Relaxed crystal structures

HfCl3 (Pmmn), relaxed in r2SCAN+rVV10:
{"group": "Pmmn", "origin": 2, "cell": {"a": 5.958, "b": 10.939, "c": 6.317}, "sites": [["Hf", "4f", 0.008, 0.25, 0.2479], ["Cl", "2a", 0.25, 0.25, 0.9237], ["Cl", "2b", 0.25, 0.75, 0.4335], ["Cl", "4e", 0.25, 0.088, 0.4101], ["Cl", "4e", 0.25, 0.5906, 0.9113]]}

Zr2Br3Cl3 (Pmmn), relaxed in r2SCAN+rVV10:
{"group": "Pmmn", "origin": 2, "cell": {"a": 6.148, "b": 11.312, "c": 6.615}, "sites": [["Zr", "4f", -0.0084, 0.25, 0.2647], ["Cl", "2a", 0.25, 0.25, 0.9588], ["Br", "2b", 0.25, 0.75, 0.3998], ["Cl", "4e", 0.25, 0.0953, 0.4165], ["Br", "4e", 0.25, 0.5799, 0.9029]]}

TiCl3 (P63/mcm), relaxed in r2SCAN+rVV10:
{"group": "P6_3/mcm", "cell": {"a": 6.199, "c": 5.729}, "sites": [["Ti", "2b", 0, 0, 0], ["Cl", "6g", 0.3121, 0, 0.25]]}

RbKAuSb (Pmmn), relaxed in r2SCAN+rVV10:
{"group": "Pmmn", "origin": 2, "cell": {"a": 6.623, "b": 10.65, "c": 7.874}, "sites": [["Au", "4f", 0.0101, 0.25, 0.7608], ["Sb", "2a", 0.25, 0.25, 0.033], ["Sb", "2b", 0.25, 0.75, 0.4948], ["K", "4e", 0.25, 0.0842, 0.4292], ["Rb", "4e", 0.25, 0.5781, 0.9105]]}

MoCl3 (Pmmn), relaxed in r2SCAN:
{"group": "Pmmn", "origin": 2, "cell": {"a": 5.96, "b": 11.146, "c": 6.44}, "sites": [["Mo", "4f", 0.0124, 0.25, 0.246], ["Cl", "2a", 0.25, 0.25, 0.9384], ["Cl", "2b", 0.25, 0.75, 0.4588], ["Cl", "4e", 0.25, 0.096, 0.3998], ["Cl", "4e", 0.25, 0.6023, 0.9016]]}

RbKAuAs (Pmmn), relaxed in r2SCAN+rVV10:
{"group": "Pmmn", "origin": 2, "cell": {"a": 6.269, "b": 10.111, "c": 7.642}, "sites": [["Au", "4f", 0.0035, 0.25, 0.757], ["As", "2a", 0.25, 0.25, 0.0166], ["As", "2b", 0.25, 0.75, 0.4939], ["K", "4e", 0.25, 0.0808, 0.408], ["Rb", "4e", 0.25, 0.5767, 0.8958]]}

RbKAuAs (P21/m), relaxed in r2SCAN+rVV10:
{"group": "P2_1/m", "cell": {"a": 6.175, "b": 6.23, "c": 6.536, "beta": 106.02}, "sites": [["Au", "2a", 0, 0, 0], ["As", "2e", 0.2391, 0.25, 0.2689], ["K", "2e", 0.8147, 0.25, 0.4995], ["Rb", "2e", 0.4619, 0.25, 0.8296]]}

RbKAuAs (Pbcm), relaxed in r2SCAN+rVV10:
{"group": "Pbcm", "cell": {"a": 10.103, "b": 7.641, "c": 6.258}, "sites": [["Au", "4c", 0.2401, 0.25, 0], ["As", "4d", 0.7571, 0.0054, 0.25], ["K", "4d", 0.9239, 0.4003, 0.25], ["Rb", "4d", 0.5813, 0.4038, 0.25]]}
